Relaxed structures from a DFT study of 1,3-dimethylimidazol-2-ylidene adsorbed on α-cristobalite SiO2(101) with 4.9 single silanols per nm²

They can include metastable forms and reference structures, such as a clean host or a free molecule. Learned potentials proposed many of the starting structures, and made any amorphous part.

A slab (C5H24N2O64Si32), relaxed in r2SCAN+rVV10 with the first 40 atoms held:
127
Lattice="12.8567 0 0 -2.0524 12.6918 0 0 0 29" pbc="T T F"
H 7.08 2.814 5
H 3.353 5.987 5
H -0.375 9.16 5
H 8.755 12.333 5
H 1.73 0.184 5.474
H 10.859 3.357 5.474
H 7.132 6.53 5.474
H 3.405 9.703 5.474
O 5.86 1.102 6.332
O 2.133 4.275 6.332
O 11.262 7.448 6.332
O 7.535 10.621 6.332
Si 6.589 2.542 6.355
Si 2.862 5.715 6.355
Si -0.866 8.888 6.355
Si 8.264 12.061 6.355
Si 2.254 0.294 6.843
O 9.267 0.518 6.773
Si 11.383 3.467 6.843
O 5.539 3.691 6.773
Si 7.656 6.64 6.843
O 1.812 6.864 6.773
Si 3.929 9.813 6.843
O 10.941 10.037 6.773
O 0 2.816 6.898
O 9.129 5.989 6.898
O 5.402 9.162 6.898
O 1.675 12.335 6.898
Si 5.232 0.017 7.345
O 2.383 1.84 7.29
Si 1.505 3.19 7.345
O 11.512 5.013 7.29
Si 10.634 6.363 7.345
O 7.785 8.186 7.29
Si 6.907 9.536 7.345
O 4.058 11.358 7.29
O 7.806 2.577 7.414
O 4.078 5.75 7.414
O 0.351 8.923 7.414
O 9.48 12.096 7.414
Si 10.773 11.237 7.847
Si 9.106 1.721 7.853
O 10.407 2.678 7.863
Si 5.373 4.888 7.859
O 6.68 5.843 7.866
Si 1.651 8.074 7.864
O 2.964 9.011 7.861
O -0.778 12.188 7.866
O 5.307 0.642 8.821
O 1.535 3.82 8.83
O 10.67 6.986 8.833
O 6.932 10.15 8.835
O 10.493 10.657 9.326
O 8.928 1.167 9.361
O 5.152 4.327 9.361
O 1.458 7.594 9.401
Si 4.599 0.346 10.241
O 0.048 2.144 10.216
O 9.15 5.325 10.201
O 1.786 11.618 10.162
Si 0.873 3.538 10.267
Si 9.967 6.722 10.251
O 5.484 8.48 10.277
Si 6.26 9.908 10.273
O 3.572 1.57 10.498
O -0.131 4.763 10.61
O 8.958 7.936 10.585
O 5.248 11.117 10.598
Si 11.039 10.847 10.836
Si 9.37 1.38 10.904
Si 5.576 4.485 10.916
Si 1.868 7.827 10.956
O -0.349 10.231 10.957
O 7.075 3.933 11.147
O 10.839 0.787 11.189
O 3.335 7.199 11.229
O -1.728 12.405 11.244
O 9.464 2.948 11.301
O 5.64 6.048 11.342
O 5.743 0.384 11.391
Si 12.403 1.114 11.373
O 2.013 3.503 11.41
Si 8.617 4.316 11.36
O 11.102 6.692 11.41
Si 4.901 7.478 11.417
O 7.422 9.917 11.404
Si 1.129 10.79 11.429
O 1.944 9.346 11.481
Si 3.322 2.584 11.733
Si -0.388 5.884 11.737
Si 8.748 9.056 11.736
O 8.312 0.594 11.831
O 0.811 6.959 11.847
O 10.023 10.043 11.83
Si 5.025 12.244 11.751
O 4.567 3.631 11.85
O 1.144 11.647 12.744
O -0.158 1.802 12.827
O 8.833 5.064 12.805
O 5.179 8.177 12.88
H 3.123 0.725 12.98
H -0.853 8.557 13.047
H 0.767 1.732 13.112
O 2.996 1.715 13.059
H 6.118 8.242 13.11
H 4.811 10.524 13.096
H -0.405 4.227 13.235
H 9.727 4.992 13.162
O -0.647 5.161 13.186
H 8.626 7.342 13.159
O 8.454 8.294 13.155
O 4.901 11.481 13.183
H -0.784 10.143 13.829
C -0.727 9.071 13.998
H 1.521 10.68 14.275
N 0.588 8.769 14.55
H 11.358 8.755 14.698
C 1.567 9.665 14.695
H 0.413 6.655 14.886
C 1.03 7.535 14.965
H 4.699 9.1 15.142
N 2.623 9.03 15.211
H 3.889 10.677 15.199
C 2.311 7.699 15.383
C 3.879 9.661 15.584
H 3.026 6.994 15.768
H 3.974 9.671 16.669

A slab (C5H24N2O64Si32), relaxed in r2SCAN+rVV10 with the first 40 atoms held:
127
Lattice="12.8567 0 0 -2.0524 12.6918 0 0 0 29" pbc="T T F"
H 7.08 2.814 5
H 3.353 5.987 5
H -0.375 9.16 5
H 8.755 12.333 5
H 1.73 0.184 5.474
H 10.859 3.357 5.474
H 7.132 6.53 5.474
H 3.405 9.703 5.474
O 5.86 1.102 6.332
O 2.133 4.275 6.332
O 11.262 7.448 6.332
O 7.535 10.621 6.332
Si 6.589 2.542 6.355
Si 2.862 5.715 6.355
Si -0.866 8.888 6.355
Si 8.264 12.061 6.355
Si 2.254 0.294 6.843
O 9.267 0.518 6.773
Si 11.383 3.467 6.843
O 5.539 3.691 6.773
Si 7.656 6.64 6.843
O 1.812 6.864 6.773
Si 3.929 9.813 6.843
O 10.941 10.037 6.773
O 0 2.816 6.898
O 9.129 5.989 6.898
O 5.402 9.162 6.898
O 1.675 12.335 6.898
Si 5.232 0.017 7.345
O 2.383 1.84 7.29
Si 1.505 3.19 7.345
O 11.512 5.013 7.29
Si 10.634 6.363 7.345
O 7.785 8.186 7.29
Si 6.907 9.536 7.345
O 4.058 11.358 7.29
O 7.806 2.577 7.414
O 4.078 5.75 7.414
O 0.351 8.923 7.414
O 9.48 12.096 7.414
Si 9.106 1.721 7.849
Si 10.772 11.236 7.849
O 10.406 2.678 7.863
Si 5.375 4.889 7.859
O 6.68 5.844 7.866
Si 1.651 8.074 7.865
O 2.964 9.01 7.861
O -0.778 12.187 7.865
O 5.317 0.64 8.823
O 1.532 3.814 8.834
O 10.66 6.994 8.829
O 6.936 10.155 8.831
O 10.486 10.656 9.327
O 8.926 1.155 9.351
O 5.166 4.329 9.365
O 1.458 7.598 9.404
O 1.762 11.623 10.132
Si 4.59 0.342 10.232
O 0.019 2.173 10.235
O 9.145 5.348 10.216
Si 0.867 3.554 10.276
Si 9.965 6.746 10.255
O 5.485 8.485 10.27
Si 6.259 9.914 10.264
O 3.574 1.575 10.486
O -0.105 4.801 10.62
O 8.956 7.959 10.591
O 5.239 11.122 10.574
Si 11.024 10.851 10.841
Si 9.366 1.382 10.891
Si 5.584 4.495 10.922
Si 1.863 7.841 10.958
O -0.365 10.226 10.952
O 10.827 0.777 11.189
O 7.083 3.95 11.177
O 3.334 7.223 11.242
O -1.726 12.418 11.219
O 9.467 2.951 11.27
O 5.632 6.057 11.346
O 5.719 0.359 11.403
Si 12.389 1.115 11.373
O 2.011 3.491 11.417
Si 8.632 4.325 11.37
O 11.105 6.721 11.404
Si 4.904 7.492 11.417
O 7.41 9.942 11.402
Si 1.105 10.793 11.399
O 1.945 9.368 11.468
Si 3.329 2.585 11.724
Si 8.733 9.077 11.742
Si 5.023 12.239 11.731
O 8.291 0.612 11.816
O 4.571 3.635 11.849
Si -0.39 5.917 11.753
O 10.002 10.068 11.838
O 0.82 6.983 11.869
O 1.127 11.686 12.695
O -0.182 1.779 12.84
O 8.878 5.034 12.827
H 3.094 0.697 12.906
O 5.182 8.196 12.879
H 0.736 1.697 13.138
O 3.051 1.694 13.052
H 9.794 5.008 13.135
H 6.117 8.229 13.134
H 4.928 10.521 13.128
O -0.69 5.178 13.181
H 8.676 7.407 13.226
O 8.383 8.323 13.151
O 4.929 11.485 13.172
H -0.388 4.265 13.257
H 1.449 8.619 13.964
H 2.981 7.734 14.088
H 1.825 11.084 14.069
C 2.241 8.311 14.64
H 4.668 0.61 14.657
C 2.538 10.758 14.871
H 6.406 0.611 15.01
N 2.873 9.505 15.187
C 5.425 0.327 15.385
H 1.824 7.713 15.449
N 3.337 11.575 15.559
C 3.917 9.524 16.086
H 5.225 0.817 16.337
C 4.21 10.83 16.318
H 4.356 8.62 16.467
H 4.965 11.286 16.932

A slab (C5H24N2O64Si32), relaxed in r2SCAN+rVV10 with the first 40 atoms held:
127
Lattice="12.8567 0 0 -2.0524 12.6918 0 0 0 29" pbc="T T F"
H 7.08 2.814 5
H 3.353 5.987 5
H -0.375 9.16 5
H 8.755 12.333 5
H 1.73 0.184 5.474
H 10.859 3.357 5.474
H 7.132 6.53 5.474
H 3.405 9.703 5.474
O 5.86 1.102 6.332
O 2.133 4.275 6.332
O 11.262 7.448 6.332
O 7.535 10.621 6.332
Si 6.589 2.542 6.355
Si 2.862 5.715 6.355
Si -0.866 8.888 6.355
Si 8.264 12.061 6.355
Si 2.254 0.294 6.843
O 9.267 0.518 6.773
Si 11.383 3.467 6.843
O 5.539 3.691 6.773
Si 7.656 6.64 6.843
O 1.812 6.864 6.773
Si 3.929 9.813 6.843
O 10.941 10.037 6.773
O 0 2.816 6.898
O 9.129 5.989 6.898
O 5.402 9.162 6.898
O 1.675 12.335 6.898
Si 5.232 0.017 7.345
O 2.383 1.84 7.29
Si 1.505 3.19 7.345
O 11.512 5.013 7.29
Si 10.634 6.363 7.345
O 7.785 8.186 7.29
Si 6.907 9.536 7.345
O 4.058 11.358 7.29
O 7.806 2.577 7.414
O 4.078 5.75 7.414
O 0.351 8.923 7.414
O 9.48 12.096 7.414
Si 9.11 1.721 7.85
O 10.405 2.682 7.863
Si 5.374 4.889 7.861
O 6.678 5.846 7.864
Si 1.647 8.064 7.858
O 2.954 9.017 7.865
Si 10.778 11.244 7.852
O -0.766 12.183 7.864
O 5.253 0.634 8.834
O 1.552 3.875 8.787
O 10.681 6.99 8.831
O 6.909 10.142 8.847
O 8.95 1.141 9.351
O 5.187 4.312 9.364
O 1.422 7.527 9.367
O 10.539 10.728 9.364
O 0.154 2.131 10.156
Si 0.869 3.579 10.21
O 9.139 5.357 10.205
Si 4.598 0.412 10.287
Si 9.991 6.735 10.257
O 5.425 8.51 10.289
Si 6.243 9.907 10.297
O 1.756 11.684 10.312
O -0.192 4.765 10.498
O 3.587 1.623 10.608
O 9.008 7.977 10.575
O 5.267 11.143 10.657
Si 9.461 1.379 10.87
Si 5.629 4.512 10.913
Si 1.859 7.682 10.92
Si 11.03 10.944 10.891
O 3.335 7.075 11.132
O -0.374 10.262 11.072
O 10.932 0.815 11.159
O 9.509 2.952 11.24
O 7.113 3.931 11.175
O 2.058 3.69 11.296
O 5.714 6.082 11.287
O 5.778 0.427 11.397
Si 12.495 1.249 11.45
Si 8.661 4.316 11.356
O 11.105 6.675 11.429
Si 4.873 7.456 11.4
O 1.95 9.236 11.377
O 7.399 9.867 11.436
Si 1.159 10.641 11.404
O -1.67 12.471 11.37
Si 3.297 2.754 11.742
Si -0.413 5.797 11.724
Si 8.772 9.069 11.738
O 8.406 0.598 11.832
O 0.818 6.847 11.839
O 9.978 10.14 11.843
Si 5.073 12.306 11.77
O 4.613 3.695 11.874
O -0.052 2.034 12.785
O 8.928 5.005 12.82
O 5.013 8.105 12.885
O 1.347 11.282 12.897
H -0.416 3.993 13.041
H 1.217 12.235 12.988
O 2.862 2.008 13.121
O -0.701 4.935 13.073
H 9.86 4.993 13.089
H 8.687 7.335 13.146
H 1.878 2.022 13.189
O 8.599 8.298 13.172
H 5.895 8.373 13.159
O 4.934 11.69 13.272
H 4.13 11.186 13.439
H 10.759 2.252 13.879
H 9.078 1.653 13.957
H 10.928 9.648 14.24
H -0.988 11.146 14.161
H 12.616 0.691 14.266
C 10.036 1.689 14.468
C 9.78 12.686 14.548
N 10.542 0.329 14.603
C 11.113 10.603 14.725
N 9.873 11.368 14.73
H 6.662 11.916 14.832
C 7.738 11.89 14.823
C 8.61 10.85 14.907
H 8.446 9.793 15.013
H 9.916 2.137 15.454
H -1.4 10.447 15.747

A slab (C5H24N2O64Si32), relaxed in r2SCAN+rVV10 with the first 40 atoms held:
127
Lattice="12.8567 0 0 -2.0524 12.6918 0 0 0 29" pbc="T T F"
H 7.08 2.814 5
H 3.353 5.987 5
H -0.375 9.16 5
H 8.755 12.333 5
H 1.73 0.184 5.474
H 10.859 3.357 5.474
H 7.132 6.53 5.474
H 3.405 9.703 5.474
O 5.86 1.102 6.332
O 2.133 4.275 6.332
O 11.262 7.448 6.332
O 7.535 10.621 6.332
Si 6.589 2.542 6.355
Si 2.862 5.715 6.355
Si -0.866 8.888 6.355
Si 8.264 12.061 6.355
Si 2.254 0.294 6.843
O 9.267 0.518 6.773
Si 11.383 3.467 6.843
O 5.539 3.691 6.773
Si 7.656 6.64 6.843
O 1.812 6.864 6.773
Si 3.929 9.813 6.843
O 10.941 10.037 6.773
O 0 2.816 6.898
O 9.129 5.989 6.898
O 5.402 9.162 6.898
O 1.675 12.335 6.898
Si 5.232 0.017 7.345
O 2.383 1.84 7.29
Si 1.505 3.19 7.345
O 11.512 5.013 7.29
Si 10.634 6.363 7.345
O 7.785 8.186 7.29
Si 6.907 9.536 7.345
O 4.058 11.358 7.29
O 7.806 2.577 7.414
O 4.078 5.75 7.414
O 0.351 8.923 7.414
O 9.48 12.096 7.414
Si 1.643 8.064 7.844
Si 9.102 1.715 7.863
O 10.407 2.67 7.865
Si 5.378 4.898 7.862
O 6.686 5.843 7.862
O 2.952 9.011 7.866
Si 10.784 11.239 7.851
O -0.778 12.201 7.862
O 5.248 0.665 8.817
O 1.522 3.821 8.831
O 10.65 6.994 8.828
O 6.984 10.16 8.823
O 1.36 7.473 9.318
O 8.897 1.158 9.37
O 5.18 4.417 9.396
O 10.642 10.66 9.357
O 0.003 2.186 10.232
O 5.454 8.545 10.215
Si 6.26 9.955 10.247
O 1.72 11.713 10.245
Si 4.596 0.421 10.268
Si 0.826 3.584 10.258
O 9.206 5.32 10.26
Si 9.972 6.749 10.263
O 5.269 11.195 10.482
O 3.59 1.653 10.586
O -0.18 4.803 10.588
O 8.945 7.953 10.583
Si 1.885 7.686 10.83
Si 9.296 1.333 10.931
Si 11.077 10.894 10.899
Si 5.598 4.638 10.95
O 3.356 7.049 10.959
O 10.798 0.779 11.197
O 7.069 4.036 11.215
O 2.03 9.248 11.191
O 9.378 2.899 11.338
O -0.31 10.336 11.252
O -1.732 12.466 11.27
O 5.746 0.418 11.389
Si 12.349 1.153 11.374
O 1.961 3.567 11.411
Si 8.633 4.326 11.416
O 5.69 6.188 11.421
O 11.13 6.788 11.394
Si 4.837 7.567 11.357
O 7.407 9.931 11.404
Si 1.269 10.658 11.399
Si 3.322 2.751 11.742
Si -0.406 5.922 11.737
Si 8.744 9.078 11.733
O 0.865 6.915 11.831
O 9.995 10.109 11.816
Si 4.957 12.14 11.791
O 8.297 0.491 11.882
O 4.539 3.809 11.856
O -0.251 1.825 12.848
O 4.873 8.345 12.779
H 4.724 9.32 12.79
O 8.895 5.045 12.864
O 1.65 11.273 12.856
O 4.63 11.245 13.048
H 0.679 1.829 13.121
H 9.822 5.082 13.14
H 2.614 11.256 13.053
O 3 1.999 13.155
O -0.746 5.183 13.154
H 8.506 7.401 13.175
O 8.601 8.361 13.186
H 3.42 1.142 13.293
H -0.425 4.28 13.255
H 7.77 12.381 13.475
H 9.414 11.732 13.629
H 5.953 10.817 14.138
C 8.526 12.041 14.178
C 6.754 10.425 14.797
H 10.83 0.15 14.87
N 7.997 10.897 14.911
H 5.582 7.619 15.229
H 4.611 9.086 15.325
N 6.644 9.378 15.618
C 5.451 8.557 15.764
C 8.696 10.129 15.81
H 9.733 10.313 16.029
C 7.845 9.171 16.255
H 5.272 8.378 16.822
H 7.991 8.359 16.944

A slab (C5H24N2O64Si32), relaxed in r2SCAN+rVV10 with the first 40 atoms held:
127
Lattice="12.8567 0 0 -2.0524 12.6918 0 0 0 29" pbc="T T F"
H 7.08 2.814 5
H 3.353 5.987 5
H -0.375 9.16 5
H 8.755 12.333 5
H 1.73 0.184 5.474
H 10.859 3.357 5.474
H 7.132 6.53 5.474
H 3.405 9.703 5.474
O 5.86 1.102 6.332
O 2.133 4.275 6.332
O 11.262 7.448 6.332
O 7.535 10.621 6.332
Si 6.589 2.542 6.355
Si 2.862 5.715 6.355
Si -0.866 8.888 6.355
Si 8.264 12.061 6.355
Si 2.254 0.294 6.843
O 9.267 0.518 6.773
Si 11.383 3.467 6.843
O 5.539 3.691 6.773
Si 7.656 6.64 6.843
O 1.812 6.864 6.773
Si 3.929 9.813 6.843
O 10.941 10.037 6.773
O 0 2.816 6.898
O 9.129 5.989 6.898
O 5.402 9.162 6.898
O 1.675 12.335 6.898
Si 5.232 0.017 7.345
O 2.383 1.84 7.29
Si 1.505 3.19 7.345
O 11.512 5.013 7.29
Si 10.634 6.363 7.345
O 7.785 8.186 7.29
Si 6.907 9.536 7.345
O 4.058 11.358 7.29
O 7.806 2.577 7.414
O 4.078 5.75 7.414
O 0.351 8.923 7.414
O 9.48 12.096 7.414
Si 1.644 8.064 7.844
Si 9.101 1.715 7.862
O 10.407 2.67 7.864
Si 5.378 4.898 7.862
O 6.686 5.844 7.862
O 2.952 9.011 7.866
Si 10.785 11.239 7.851
O -0.778 12.202 7.862
O 5.248 0.668 8.816
O 1.525 3.824 8.829
O 10.643 6.995 8.828
O 6.981 10.162 8.823
O 1.365 7.472 9.319
O 8.897 1.155 9.368
O 5.183 4.415 9.396
O 10.649 10.656 9.355
O -0.006 2.204 10.229
O 5.448 8.555 10.218
Si 6.257 9.964 10.247
Si 4.595 0.433 10.268
Si 0.824 3.596 10.256
O 9.195 5.333 10.269
Si 9.968 6.759 10.267
O 1.716 11.726 10.25
O 5.267 11.206 10.48
O 3.592 1.668 10.581
O -0.175 4.821 10.581
O 8.947 7.968 10.593
Si 1.887 7.694 10.831
Si 9.297 1.337 10.928
Si 5.599 4.642 10.949
Si 11.08 10.904 10.896
O 3.356 7.056 10.97
O 10.799 0.783 11.194
O 7.066 4.034 11.222
O 2.032 9.259 11.18
O -1.724 12.48 11.248
O 9.38 2.905 11.324
O -0.31 10.346 11.263
O 5.748 0.433 11.386
Si 12.35 1.161 11.366
O 1.956 3.573 11.412
Si 8.631 4.329 11.42
O 5.696 6.194 11.411
O 11.129 6.796 11.395
Si 4.84 7.572 11.36
O 7.404 9.943 11.403
Si 1.271 10.666 11.402
Si 3.32 2.761 11.74
Si -0.405 5.934 11.736
Si 8.745 9.098 11.738
O 0.863 6.931 11.834
O 9.993 10.132 11.816
Si 4.956 12.152 11.789
O 8.301 0.497 11.884
O 4.534 3.821 11.857
O -0.246 1.823 12.845
O 4.887 8.342 12.786
H 4.74 9.316 12.799
O 8.893 5.034 12.873
O 1.66 11.274 12.859
H 2.626 11.262 13.05
O 4.627 11.261 13.047
H 0.684 1.83 13.114
H 9.821 5.085 13.144
O 2.998 2.004 13.151
O -0.743 5.19 13.15
H 8.47 7.443 13.2
O 8.609 8.397 13.199
H 3.428 1.153 13.293
H -0.412 4.291 13.254
H 7.92 12.417 13.43
H 9.542 11.748 13.693
H 5.997 10.958 14.117
C 8.631 12.087 14.182
C 6.78 10.56 14.793
H 10.91 0.214 14.863
N 8.043 10.974 14.916
H 5.457 7.824 15.276
H 4.571 9.35 15.297
N 6.608 9.534 15.63
C 5.368 8.786 15.774
C 8.692 10.19 15.839
H 9.732 10.329 16.071
C 7.789 9.281 16.288
H 5.154 8.657 16.834
H 7.886 8.477 16.995

A slab (C5H24N2O64Si32), relaxed in r2SCAN+rVV10 with the first 40 atoms held:
127
Lattice="12.8567 0 0 -2.0524 12.6918 0 0 0 29" pbc="T T F"
H 7.08 2.814 5
H 3.353 5.987 5
H -0.375 9.16 5
H 8.755 12.333 5
H 1.73 0.184 5.474
H 10.859 3.357 5.474
H 7.132 6.53 5.474
H 3.405 9.703 5.474
O 5.86 1.102 6.332
O 2.133 4.275 6.332
O 11.262 7.448 6.332
O 7.535 10.621 6.332
Si 6.589 2.542 6.355
Si 2.862 5.715 6.355
Si -0.866 8.888 6.355
Si 8.264 12.061 6.355
Si 2.254 0.294 6.843
O 9.267 0.518 6.773
Si 11.383 3.467 6.843
O 5.539 3.691 6.773
Si 7.656 6.64 6.843
O 1.812 6.864 6.773
Si 3.929 9.813 6.843
O 10.941 10.037 6.773
O 0 2.816 6.898
O 9.129 5.989 6.898
O 5.402 9.162 6.898
O 1.675 12.335 6.898
Si 5.232 0.017 7.345
O 2.383 1.84 7.29
Si 1.505 3.19 7.345
O 11.512 5.013 7.29
Si 10.634 6.363 7.345
O 7.785 8.186 7.29
Si 6.907 9.536 7.345
O 4.058 11.358 7.29
O 7.806 2.577 7.414
O 4.078 5.75 7.414
O 0.351 8.923 7.414
O 9.48 12.096 7.414
Si 9.11 1.721 7.849
O 10.404 2.682 7.863
Si 5.374 4.889 7.86
O 6.678 5.846 7.864
Si 1.647 8.064 7.858
O 2.954 9.017 7.865
Si 10.778 11.244 7.852
O -0.766 12.184 7.863
O 5.253 0.631 8.835
O 1.551 3.874 8.788
O 10.681 6.99 8.831
O 6.909 10.142 8.848
O 8.949 1.14 9.35
O 5.189 4.312 9.364
O 1.423 7.525 9.367
O 10.542 10.728 9.365
O 0.147 2.136 10.158
Si 0.865 3.582 10.21
O 9.133 5.362 10.206
Si 4.593 0.414 10.287
Si 9.988 6.738 10.256
O 5.414 8.515 10.285
Si 6.238 9.909 10.295
O 1.742 11.692 10.314
O -0.194 4.771 10.495
O 3.589 1.632 10.604
O 9.007 7.982 10.57
O 5.266 11.149 10.651
Si 9.457 1.382 10.869
Si 5.628 4.517 10.913
Si 1.856 7.685 10.92
Si 11.026 10.947 10.893
O 3.332 7.077 11.14
O -0.381 10.262 11.086
O 10.927 0.815 11.162
O 9.507 2.956 11.235
O 7.11 3.934 11.181
O 2.052 3.692 11.298
O 5.714 6.088 11.281
O 5.77 0.423 11.401
Si 8.659 4.318 11.357
O 11.101 6.677 11.429
Si 4.87 7.46 11.399
O 1.948 9.24 11.37
O 7.39 9.864 11.437
Si 1.154 10.644 11.407
O -1.674 12.475 11.368
Si 12.489 1.253 11.451
Si 3.296 2.76 11.741
Si -0.417 5.8 11.723
Si 8.766 9.071 11.736
O 8.398 0.606 11.83
O 0.812 6.852 11.839
O 9.968 10.147 11.842
Si 5.07 12.307 11.769
O 4.608 3.704 11.874
O -0.06 2.037 12.787
O 8.931 5.005 12.822
O 5.017 8.11 12.883
O 1.352 11.28 12.901
H -0.422 3.993 13.038
H 1.232 12.235 12.993
O 2.863 2.01 13.119
O -0.704 4.936 13.071
H 9.864 4.992 13.088
H 8.69 7.334 13.141
H 1.88 2.025 13.19
O 8.595 8.296 13.168
H 5.902 8.372 13.155
O 4.94 11.685 13.269
H 4.146 11.166 13.434
H 10.738 2.235 13.883
H 9.064 1.617 13.964
H 10.983 9.684 14.177
H -0.95 11.194 14.207
H 12.613 0.695 14.263
C 10.022 1.664 14.474
C 9.786 12.682 14.549
N 10.544 0.309 14.608
C -1.714 10.613 14.72
N 9.896 11.365 14.734
H 6.678 11.876 14.845
C 7.755 11.863 14.833
C 8.639 10.833 14.916
H 8.488 9.774 15.023
H 9.9 2.111 15.46
H -1.395 10.404 15.74

A slab (C5H24N2O64Si32), relaxed in r2SCAN+rVV10 with the first 40 atoms held:
127
Lattice="12.8567 0 0 -2.0524 12.6918 0 0 0 29" pbc="T T F"
H 7.08 2.814 5
H 3.353 5.987 5
H -0.375 9.16 5
H 8.755 12.333 5
H 1.73 0.184 5.474
H 10.859 3.357 5.474
H 7.132 6.53 5.474
H 3.405 9.703 5.474
O 5.86 1.102 6.332
O 2.133 4.275 6.332
O 11.262 7.448 6.332
O 7.535 10.621 6.332
Si 6.589 2.542 6.355
Si 2.862 5.715 6.355
Si -0.866 8.888 6.355
Si 8.264 12.061 6.355
Si 2.254 0.294 6.843
O 9.267 0.518 6.773
Si 11.383 3.467 6.843
O 5.539 3.691 6.773
Si 7.656 6.64 6.843
O 1.812 6.864 6.773
Si 3.929 9.813 6.843
O 10.941 10.037 6.773
O 0 2.816 6.898
O 9.129 5.989 6.898
O 5.402 9.162 6.898
O 1.675 12.335 6.898
Si 5.232 0.017 7.345
O 2.383 1.84 7.29
Si 1.505 3.19 7.345
O 11.512 5.013 7.29
Si 10.634 6.363 7.345
O 7.785 8.186 7.29
Si 6.907 9.536 7.345
O 4.058 11.358 7.29
O 7.806 2.577 7.414
O 4.078 5.75 7.414
O 0.351 8.923 7.414
O 9.48 12.096 7.414
Si 1.644 8.065 7.844
Si 10.785 11.238 7.85
Si 9.103 1.714 7.862
O 10.405 2.673 7.864
Si 5.378 4.897 7.862
O 6.686 5.844 7.862
O 2.953 9.011 7.865
O -0.779 12.204 7.862
O 5.246 0.688 8.803
O 1.517 3.823 8.831
O 10.645 6.992 8.83
O 6.962 10.162 8.827
O 1.365 7.484 9.322
O 10.655 10.645 9.349
O 8.919 1.135 9.365
O 5.187 4.407 9.395
Si 4.588 0.448 10.25
O -0.04 2.233 10.243
O 5.447 8.553 10.238
O 1.727 11.732 10.228
Si 0.812 3.613 10.258
O 9.177 5.351 10.278
Si 9.961 6.771 10.266
Si 6.252 9.965 10.262
O 5.261 11.2 10.518
O 3.564 1.671 10.555
O -0.169 4.853 10.58
O 8.95 7.988 10.582
Si 1.891 7.713 10.832
Si 9.298 1.329 10.928
Si -1.763 10.911 10.887
Si 5.593 4.63 10.952
O 3.351 7.057 10.969
O 7.062 4.025 11.237
O 2.047 9.276 11.183
O -1.712 12.495 11.198
O 10.796 0.788 11.25
O 9.382 2.907 11.294
O -0.295 10.361 11.257
O 5.746 0.477 11.356
Si 12.355 1.16 11.368
O 1.944 3.58 11.415
Si 8.628 4.326 11.414
O 5.688 6.181 11.411
O 11.114 6.803 11.403
Si 4.836 7.562 11.371
O 7.408 9.943 11.409
Si 1.286 10.687 11.398
Si 3.305 2.753 11.726
Si -0.405 5.964 11.735
Si 8.762 9.118 11.732
O 0.858 6.963 11.835
O 10.006 10.15 11.812
Si 4.928 12.176 11.802
O 8.277 0.525 11.886
O 4.527 3.803 11.852
O 4.887 8.307 12.808
H 4.712 9.27 12.848
O 1.68 11.321 12.839
O -0.191 1.793 12.854
O 8.909 4.988 12.885
H 2.654 11.312 13.034
H 0.756 1.839 13.068
O 2.973 1.977 13.127
H 9.843 5.101 13.114
O 4.545 11.352 13.084
H 3.375 1.106 13.244
O -0.748 5.225 13.153
H 8.467 7.455 13.189
O 8.661 8.399 13.192
H -0.262 4.418 13.347
H 10.408 2.189 13.798
H 8.66 2.061 14.071
H 6.752 9.049 14.44
H 11.904 0.196 14.546
C 9.64 1.843 14.486
N 9.775 0.403 14.65
H 5.657 12.448 14.691
C 8.908 12.395 14.694
C 6.711 12.238 14.792
H 5.382 10.067 14.921
H 9.2 10.203 14.919
N 7.215 11.015 14.938
C 8.588 11.086 14.874
C 6.416 9.812 15.135
H 9.759 2.34 15.448
H 6.532 9.468 16.163
